Relaxed point defects in Ti6Pt6IrGe2As5 (P1)

Each is one defect in a periodic cell, named by the atoms that it adds and removes. Nearby atoms may have rearranged, and its site needn't be the most stable one. Unless it was free, the lattice is the bulk crystal's, which may come from another functional.

One interstitial He atom (As5Ge2HeIrPt6Ti6), relaxed in r2SCAN with the lattice free:
21
Lattice="1.2167 1.4462 -7.0303 1.2027 -7.1747 0.008 -4.8689 -5.7414 -7.0237" pbc="T T T"
As -2.43 -5.298 -11.712
Ti -2.443 -10.236 -10.097
Pt -3.575 -5.526 -9.494
Ti -1.222 -6.352 -9.076
As -3.693 -7.967 -8.575
Pt -1.228 -8.789 -8.328
Ti -0.005 -2.426 -8.099
As -2.538 -4.102 -7.592
Pt -0.162 -4.859 -7.35
He -4.847 -5.736 -7.11
Ge 0.061 -7.322 -6.583
Pt 1.222 -1.173 -6.294
Ti -2.414 -9.013 -6.048
As 1.223 -3.583 -5.577
Pt -2.378 -11.392 -5.219
Ti -1.198 -5.102 -5.056
Pt -1.213 -7.584 -4.308
Ti 0.003 -1.255 -4.088
Ge -2.375 -2.856 -3.529
Ir 0.013 -3.688 -3.318
As 0.014 -6.135 -2.514
